Relaxed structures from a DFT study of the L12 Al3Sc(111) / 1 atomic plane of rock-salt TiN(001) / L12 Al3Sc(111) junction

They can include metastable forms and reference structures, such as a clean host or a free molecule. Learned potentials proposed many of the starting structures, and made any amorphous part.

One of the parted halves (45 Al and 15 Sc atoms), relaxed in r2SCAN with the first 24 atoms held:
60
Lattice="5.848 0 0 -2.924 14.9978 0 0 0 38" pbc="T T F"
Al 1.468 1.86 28.328
Al 4.392 1.86 28.328
Al 0.006 4.36 28.328
Sc 2.93 4.36 28.328
Al 1.468 6.86 28.328
Al 4.392 6.86 28.328
Sc 0.006 9.359 28.328
Al 2.93 9.359 28.328
Al -1.456 11.859 28.328
Al 1.468 11.859 28.328
Al 0.006 14.359 28.328
Sc 2.93 14.359 28.328
Al 1.468 0.193 30.682
Al 4.392 0.193 30.682
Sc 0.006 2.693 30.682
Al 2.93 2.693 30.682
Al 1.468 5.193 30.682
Al 4.392 5.193 30.682
Al 0.006 7.692 30.682
Sc 2.93 7.692 30.682
Al -1.456 10.192 30.682
Al 1.468 10.192 30.682
Sc 0.006 12.692 30.682
Al 2.93 12.692 30.682
Al 1.499 1.849 21.13
Al 4.356 1.852 21.125
Al 0 4.396 21.121
Al 4.423 6.849 21.13
Al 1.433 6.851 21.125
Al 2.925 9.395 21.122
Al 1.499 11.848 21.13
Al -1.491 11.85 21.125
Al 0.001 14.394 21.121
Sc 2.927 4.369 21.277
Sc 0.003 9.368 21.277
Sc 2.927 14.367 21.277
Al 1.492 0.212 23.562
Al 4.365 0.211 23.563
Sc 0.005 2.698 23.617
Al 2.929 2.671 23.564
Al 1.441 5.21 23.563
Al 4.416 5.211 23.562
Al 0.005 7.67 23.564
Sc 2.929 7.697 23.617
Al -1.483 10.21 23.563
Al 1.492 10.21 23.563
Sc 0.005 12.697 23.617
Al 2.929 12.67 23.564
Sc 2.93 1.029 25.949
Sc 0.006 6.029 25.949
Sc 2.93 11.028 25.949
Al 0.005 1.025 25.959
Al 1.472 3.531 25.959
Al 4.387 3.531 25.959
Al 2.929 6.024 25.959
Al -1.452 8.531 25.959
Al 1.463 8.53 25.959
Al 0.005 11.024 25.959
Al -1.461 13.529 25.959
Al 1.472 13.53 25.959
